Relaxed structures: GaSb/CdS0.6875Te0.3125 on InAs(110)

Each layer is strained to the substrate's lattice, and an alloy is one quasirandom cell.

A superlattice of the two layers (Cd32Ga32S22Sb32Te10), relaxed in r2SCAN:
128
Lattice="8.6069 0 0 0 12.172 0 0 0 34.4327" pbc="T T T"
Ga 4.301 0.178 0.989
Sb 2.157 4.712 1.147
Sb 6.449 4.713 1.137
Ga 0.001 6.216 1.062
Sb 2.151 10.811 1.108
Sb 6.454 10.819 1.137
Ga 0.001 0.121 1.218
Ga 4.303 6.181 1.286
Sb 4.303 1.712 3.189
Sb 8.606 7.837 3.19
Sb 0.001 1.718 3.309
Ga 2.148 3.237 3.311
Ga 6.461 3.239 3.307
Sb 4.304 7.844 3.315
Ga 2.157 9.371 3.311
Ga 6.45 9.372 3.324
Ga 4.303 0.21 5.39
Ga 0.001 6.301 5.372
Ga 4.303 6.291 5.448
Ga 0.001 0.198 5.464
Sb 2.151 4.766 5.46
Sb 6.456 4.765 5.462
Sb 2.153 10.853 5.487
Sb 6.454 10.855 5.489
Sb 0.003 1.729 7.614
Sb 4.303 1.728 7.573
Ga 2.152 3.257 7.629
Ga 6.458 3.254 7.636
Sb 0.002 7.798 7.57
Sb 4.303 7.799 7.613
Ga 2.154 9.328 7.645
Ga 6.455 9.322 7.631
Ga 4.304 0.211 9.748
Ga 0.002 6.288 9.747
Ga 0.001 0.202 9.764
Sb 2.152 4.758 9.802
Sb 6.457 4.759 9.813
Ga 4.304 6.281 9.766
Sb 2.154 10.849 9.81
Sb 6.455 10.853 9.775
Sb 4.309 1.714 11.929
Sb 8.605 1.714 11.925
Sb 4.309 7.81 11.911
Sb 8.605 7.81 11.911
Ga 6.455 9.343 11.936
Ga 2.152 3.23 11.967
Ga 6.458 3.247 11.995
Ga 2.155 9.334 11.988
Ga 0.004 0.226 14.095
Ga 4.301 0.226 14.116
Sb 2.154 4.765 14.119
Ga 0.009 6.293 14.07
Ga 4.298 6.291 14.054
Sb 6.458 10.865 14.095
Sb 6.456 4.763 14.176
Sb 2.152 10.86 14.164
Ga 6.459 9.195 16.128
Sb 4.288 7.734 16.233
Sb 0.022 1.69 16.273
Sb 4.281 1.681 16.316
Ga 2.153 3.217 16.271
Ga 6.455 3.174 16.327
Sb 0.022 7.728 16.268
Ga 2.156 9.284 16.301
S 2.149 4.399 18.32
Cd 4.309 5.851 18.261
Cd 8.603 5.878 18.35
S 6.459 4.387 18.353
S 2.165 10.434 18.373
Te 6.454 10.493 18.422
Cd 0.17 12.096 18.396
Cd 4.147 12.132 18.503
Cd 2.152 8.692 20.313
S 0.022 1.513 20.418
S 4.264 7.224 20.42
Cd 6.448 8.539 20.447
Cd 2.151 2.918 20.457
Cd 6.453 2.87 20.463
S 0.034 7.226 20.545
S 4.28 1.494 20.581
Cd 8.6 12.156 22.424
Cd 4.293 5.732 22.468
Te 2.167 10.44 22.514
Te 6.42 10.446 22.518
S 2.141 4.366 22.565
S 6.466 4.366 22.569
Cd 4.286 0.095 22.729
Cd 0.015 5.811 22.684
Cd 6.642 8.792 24.743
Te 0.011 1.435 24.799
Cd 6.322 3.026 24.766
Cd 2.269 3.062 24.759
S 0.053 7.252 24.823
Te 4.277 7.299 24.774
S 4.276 1.481 24.867
Cd 1.996 8.944 24.872
S 6.465 4.369 26.942
Cd 8.605 5.792 26.944
S 2.17 10.445 26.938
Cd 4.164 12.107 26.945
S 2.141 4.372 26.951
Te 6.438 10.444 26.972
Cd 4.306 5.712 27.057
Cd 0.146 11.987 27.09
Cd 2.155 8.728 28.865
S 0.019 1.491 29.014
S 4.279 1.459 29.041
Cd 2.15 2.899 29.034
Cd 6.452 2.851 28.996
S 0.035 7.246 29.061
S 4.261 7.261 29.056
Cd 6.448 8.576 29.051
Cd 8.59 12.129 31.017
S 2.144 4.369 31.127
S 6.458 4.37 31.081
Cd 4.295 5.743 31.099
Te 2.16 10.433 31.073
Cd 4.295 0.057 31.201
Cd 0.005 5.808 31.216
Te 6.429 10.421 31.154
Cd 2.313 3.092 33.347
Cd 6.294 3.108 33.321
S 4.308 1.438 33.386
Te 8.603 1.489 33.371
S 0.003 7.31 33.388
Te 4.305 7.411 33.379
Cd 1.964 8.989 33.47
Cd 6.65 8.978 33.536
